Relaxed structures from a DFT study of Cu on Co's site in Co (Fm-3m)

They can include metastable forms and reference structures, such as a clean host or a free molecule. Learned potentials proposed many of the starting structures, and made any amorphous part.

A periodic cell (Co107Cu, net moment 181.5 μB), relaxed in RPBE:
108
Lattice="0 -10.6665 0 -10.6665 0 0 0 0 -10.6665" pbc="T T T"
Co -5.333 -8.889 -10.663
Co 0 -3.555 -10.663
Co -5.333 -10.663 -8.889
Co -7.117 -8.889 -8.889
Co -3.549 -8.889 -8.889
Cu 0 -8.889 -8.889
Co -8.872 -7.094 -8.889
Co -5.333 -7.114 -8.889
Co -1.795 -7.094 -8.889
Co -7.112 -5.335 -8.889
Co -3.554 -5.335 -8.889
Co 0 -5.339 -8.889
Co -8.892 -3.555 -8.889
Co -5.333 -3.555 -8.889
Co -1.775 -3.555 -8.889
Co -7.112 -1.776 -8.889
Co -3.554 -1.776 -8.889
Co 0 -1.772 -8.889
Co -8.872 -0.017 -8.889
Co -1.795 -0.017 -8.889
Co -8.872 -8.889 -7.094
Co -5.333 -8.889 -7.114
Co -1.795 -8.889 -7.094
Co -7.107 -7.108 -7.108
Co -3.559 -7.108 -7.108
Co 0 -7.094 -7.094
Co -8.886 -5.329 -7.108
Co -5.333 -5.333 -7.111
Co -1.78 -5.329 -7.108
Co -7.111 -3.555 -7.111
Co -3.556 -3.555 -7.111
Co 0 -3.555 -7.114
Co -8.886 -1.782 -7.108
Co -5.333 -1.778 -7.111
Co -1.78 -1.782 -7.108
Co -7.107 -0.003 -7.108
Co -3.559 -0.003 -7.108
Co 0 -0.017 -7.094
Co -7.112 -8.889 -5.335
Co -3.554 -8.889 -5.335
Co 0 -8.889 -5.339
Co -8.886 -7.108 -5.329
Co -5.333 -7.111 -5.333
Co -1.78 -7.108 -5.329
Co -7.11 -5.333 -5.333
Co -3.556 -5.333 -5.333
Co 0 -5.335 -5.335
Co -8.889 -3.555 -5.333
Co -5.333 -3.555 -5.335
Co -1.778 -3.555 -5.333
Co -7.11 -1.778 -5.333
Co -3.556 -1.778 -5.333
Co 0 -1.776 -5.335
Co -8.886 -0.003 -5.329
Co -5.333 0 -5.333
Co -1.78 -0.003 -5.329
Co 0 -10.663 -3.555
Co -8.892 -8.889 -3.555
Co -5.333 -8.889 -3.555
Co -1.775 -8.889 -3.555
Co -7.111 -7.111 -3.555
Co -3.556 -7.111 -3.555
Co 0 -7.114 -3.555
Co -8.889 -5.333 -3.555
Co -5.333 -5.335 -3.555
Co -1.778 -5.333 -3.555
Co -7.113 -3.555 -3.555
Co -3.554 -3.555 -3.555
Co 0 -3.555 -3.555
Co -8.889 -1.778 -3.555
Co -5.333 -1.776 -3.555
Co -1.778 -1.778 -3.555
Co -7.111 0 -3.555
Co -3.556 0 -3.555
Co -7.112 -8.889 -1.776
Co -3.554 -8.889 -1.776
Co 0 -8.889 -1.772
Co -8.886 -7.108 -1.782
Co -5.333 -7.111 -1.778
Co -1.78 -7.108 -1.782
Co -7.11 -5.333 -1.778
Co -3.556 -5.333 -1.778
Co 0 -5.335 -1.776
Co -8.889 -3.555 -1.778
Co -5.333 -3.555 -1.776
Co -1.778 -3.555 -1.778
Co -7.11 -1.778 -1.778
Co -3.556 -1.778 -1.778
Co 0 -1.776 -1.776
Co -8.886 -0.003 -1.782
Co -5.333 0 -1.778
Co -1.78 -0.003 -1.782
Co -8.872 -8.889 -0.017
Co -1.795 -8.889 -0.017
Co -7.107 -7.108 -0.003
Co -3.559 -7.108 -0.003
Co 0 -7.094 -0.017
Co -8.886 -5.329 -0.003
Co -5.333 -5.333 0
Co -1.78 -5.329 -0.003
Co -7.111 -3.555 0
Co -3.556 -3.555 0
Co -8.886 -1.782 -0.003
Co -5.333 -1.778 0
Co -1.78 -1.782 -0.003
Co -7.107 -0.003 -0.003
Co -3.559 -0.003 -0.003
Co 0 -0.017 -0.017

A periodic cell (Co107Cu, net moment 172.5 μB), relaxed in PBEsol:
108
Lattice="0 -10.3999 0 -10.3999 0 0 0 0 -10.3999" pbc="T T T"
Co -5.2 -8.667 -10.397
Co 0 -3.467 -10.397
Co -5.2 -10.397 -8.667
Co -6.938 -8.667 -8.667
Co -3.462 -8.667 -8.667
Cu 0 -8.667 -8.667
Co -8.652 -6.919 -8.667
Co -5.2 -6.937 -8.667
Co -1.748 -6.919 -8.667
Co -6.935 -5.201 -8.667
Co -3.465 -5.201 -8.667
Co 0 -5.205 -8.667
Co -8.67 -3.467 -8.667
Co -5.2 -3.467 -8.667
Co -1.73 -3.467 -8.667
Co -6.935 -1.732 -8.667
Co -3.465 -1.732 -8.667
Co 0 -1.728 -8.667
Co -8.652 -0.015 -8.667
Co -1.748 -0.015 -8.667
Co -8.652 -8.667 -6.919
Co -5.2 -8.667 -6.937
Co -1.748 -8.667 -6.919
Co -6.93 -6.931 -6.931
Co -3.47 -6.931 -6.931
Co 0 -6.919 -6.919
Co -8.665 -5.196 -6.931
Co -5.2 -5.199 -6.933
Co -1.735 -5.196 -6.931
Co -6.933 -3.467 -6.933
Co -3.467 -3.467 -6.933
Co 0 -3.467 -6.937
Co -8.665 -1.737 -6.931
Co -5.2 -1.734 -6.933
Co -1.735 -1.737 -6.931
Co -6.93 -0.002 -6.931
Co -3.47 -0.002 -6.931
Co 0 -0.015 -6.919
Co -6.935 -8.667 -5.201
Co -3.465 -8.667 -5.201
Co 0 -8.667 -5.205
Co -8.665 -6.931 -5.196
Co -5.2 -6.933 -5.199
Co -1.735 -6.931 -5.196
Co -6.933 -5.199 -5.199
Co -3.467 -5.199 -5.199
Co 0 -5.201 -5.201
Co -8.667 -3.467 -5.199
Co -5.2 -3.467 -5.203
Co -1.733 -3.467 -5.199
Co -6.933 -1.734 -5.199
Co -3.467 -1.734 -5.199
Co 0 -1.732 -5.201
Co -8.665 -0.002 -5.196
Co -5.2 0 -5.199
Co -1.735 -0.002 -5.196
Co 0 -10.397 -3.467
Co -8.67 -8.667 -3.467
Co -5.2 -8.667 -3.467
Co -1.73 -8.667 -3.467
Co -6.933 -6.933 -3.467
Co -3.467 -6.933 -3.467
Co 0 -6.937 -3.467
Co -8.667 -5.199 -3.467
Co -5.2 -5.203 -3.467
Co -1.733 -5.199 -3.467
Co -6.936 -3.467 -3.467
Co -3.464 -3.467 -3.467
Co 0 -3.467 -3.467
Co -8.667 -1.734 -3.467
Co -5.2 -1.73 -3.467
Co -1.733 -1.734 -3.467
Co -6.933 0 -3.467
Co -3.467 0 -3.467
Co -6.935 -8.667 -1.732
Co -3.465 -8.667 -1.732
Co 0 -8.667 -1.728
Co -8.665 -6.931 -1.737
Co -5.2 -6.933 -1.734
Co -1.735 -6.931 -1.737
Co -6.933 -5.199 -1.734
Co -3.467 -5.199 -1.734
Co 0 -5.201 -1.732
Co -8.667 -3.467 -1.734
Co -5.2 -3.467 -1.73
Co -1.733 -3.467 -1.734
Co -6.933 -1.734 -1.734
Co -3.467 -1.734 -1.734
Co 0 -1.732 -1.732
Co -8.665 -0.002 -1.737
Co -5.2 0 -1.734
Co -1.735 -0.002 -1.737
Co -8.652 -8.667 -0.015
Co -1.748 -8.667 -0.015
Co -6.93 -6.931 -0.002
Co -3.47 -6.931 -0.002
Co 0 -6.919 -0.015
Co -8.665 -5.196 -0.002
Co -5.2 -5.199 0
Co -1.735 -5.196 -0.002
Co -6.933 -3.467 0
Co -3.467 -3.467 0
Co -8.665 -1.737 -0.002
Co -5.2 -1.734 0
Co -1.735 -1.737 -0.002
Co -6.93 -0.002 -0.002
Co -3.47 -0.002 -0.002
Co 0 -0.015 -0.015
